Relaxed structures: R-3m SrSn2As2(0001) on F-43m AlSb(111)B

4 cells of SrSn2As2(0001) on 4 of AlSb(111)B, with [11-20] along [10-1]; the film is strained by +3.1% and +3.1% in the plane and −3.2% along its normal. The learned potential PET-MAD placed the film on the substrate, for up to three pairs of terminations. DFT then relaxed up to 6 Å on each side of the interface, with the rest of the substrate held and the rest of the film rigid, and the same atoms of each slab alone.

The strained slab of R-3m SrSn2As2(0001) alone (16 As, 16 Sn and 8 Sr atoms), relaxed in r2SCAN+rVV10:
40
Lattice="8.7189 0 0 4.3594 7.5508 0 0 0 28.8" pbc="T T F"
Sn 2.056 1.179 6.811
Sn 6.415 1.179 6.811
Sn 4.236 4.954 6.811
Sn 8.595 4.955 6.811
As 4.233 2.436 8.168
As 8.592 2.436 8.168
As 6.412 6.212 8.168
As 10.772 6.212 8.169
Sr 6.417 3.697 10.086
Sr 10.776 3.697 10.086
Sr 8.597 7.472 10.086
Sr 12.956 7.472 10.086
As 2.05 1.175 12.016
As 6.41 1.175 12.016
As 4.23 4.951 12.016
As 8.589 4.951 12.016
Sn 4.229 2.435 13.321
Sn 8.589 2.435 13.321
Sn 6.409 6.21 13.321
Sn 10.768 6.21 13.321
Sn 6.41 3.693 15.479
Sn 10.77 3.693 15.479
Sn 8.59 7.468 15.479
Sn 12.949 7.468 15.479
As 2.051 1.176 16.784
As 6.41 1.176 16.784
As 4.23 4.952 16.784
As 8.59 4.952 16.784
Sr 4.23 2.43 18.702
Sr 8.59 2.43 18.702
Sr 6.41 6.205 18.702
Sr 10.77 6.205 18.702
As 6.409 3.688 20.593
As 10.769 3.688 20.593
As 8.589 7.464 20.593
As 12.948 7.464 20.593
Sn 2.049 1.173 21.933
Sn 6.408 1.173 21.933
Sn 4.228 4.949 21.933
Sn 8.588 4.949 21.933

The interface (28 Al, 16 As, 28 Sb, 16 Sn and 8 Sr atoms), relaxed in r2SCAN+rVV10:
96
Lattice="8.7189 0 0 4.3594 7.5508 0 0 0 56" pbc="T T F"
Sb 10.893 6.286 7.312
Al 10.906 4.044 9.007
Al 8.959 7.416 9.008
Al 12.836 7.406 8.997
Sb 2.177 1.254 9.532
Al 6.551 3.777 9.938
Sb 6.549 1.226 10.228
Sb 4.338 5.048 10.23
Sb 8.759 5.053 10.232
Al 2.179 1.258 12.496
Al 6.539 1.267 12.865
Al 4.367 5.029 12.866
Al 8.71 5.029 12.868
Sb 4.359 2.517 13.647
Sb 8.719 2.517 13.647
Sb 6.539 6.292 13.647
Sb 10.899 6.292 13.647
Al 4.359 2.517 16.316
Al 8.719 2.517 16.316
Al 6.539 6.292 16.316
Al 10.899 6.292 16.316
Sb 0 0 17.206
Sb 4.359 0 17.206
Sb 2.18 3.775 17.206
Sb 6.539 3.775 17.206
Al 0 0 19.876
Al 4.359 0 19.876
Al 2.18 3.775 19.876
Al 6.539 3.775 19.876
Sb 2.18 1.258 20.766
Sb 6.539 1.258 20.766
Sb 4.359 5.034 20.766
Sb 8.719 5.034 20.766
Al 2.18 1.258 23.435
Al 6.539 1.258 23.435
Al 4.359 5.034 23.435
Al 8.719 5.034 23.435
Sb 4.359 2.517 24.325
Sb 8.719 2.517 24.325
Sb 6.539 6.292 24.325
Sb 10.899 6.292 24.325
Al 4.335 2.506 26.986
Al 8.731 2.504 26.988
Al 6.531 6.314 26.988
Al 10.898 6.295 27.025
Sb 6.534 3.776 27.809
Sb 0.008 0.009 27.93
Sb 4.345 0.006 27.911
Sb 2.175 3.765 27.911
Al 6.519 3.771 30.466
Al 0.2 0.122 30.635
Al 4.166 0.119 30.61
Al 2.18 3.559 30.61
Sb 6.537 1.216 31.206
Sb 4.316 5.064 31.206
Sb 8.751 5.059 31.16
Sn 2.19 1.272 31.945
Sn 8.602 4.974 33.95
Sn 6.457 1.385 34.002
Sn 4.422 4.912 34.002
As 4.262 2.468 34.894
As 8.744 2.493 34.865
As 6.525 6.339 34.864
As 10.905 6.303 34.859
Sr 4.327 0.002 36.88
Sr 8.724 0.011 36.857
Sr 6.515 3.769 36.868
Sr 10.877 3.758 36.88
As 2.152 1.25 38.778
As 6.511 1.25 38.778
As 4.332 5.026 38.778
As 8.691 5.026 38.778
Sn 4.331 2.51 40.082
Sn 8.69 2.51 40.082
Sn 6.511 6.285 40.082
Sn 10.87 6.285 40.082
Sn 6.512 3.768 42.241
Sn 10.871 3.768 42.241
Sn 8.692 7.543 42.241
Sn 13.051 7.543 42.241
As 2.152 1.251 43.545
As 6.512 1.251 43.545
As 4.332 5.027 43.545
As 8.691 5.027 43.545
Sr 4.332 2.505 45.464
Sr 8.692 2.505 45.464
Sr 6.512 6.28 45.464
Sr 10.871 6.28 45.464
As 6.511 3.764 47.355
As 10.87 3.764 47.355
As 8.691 7.539 47.355
As 13.05 7.539 47.355
Sn 2.15 1.249 48.695
Sn 6.51 1.249 48.695
Sn 4.33 5.024 48.695
Sn 8.69 5.024 48.695
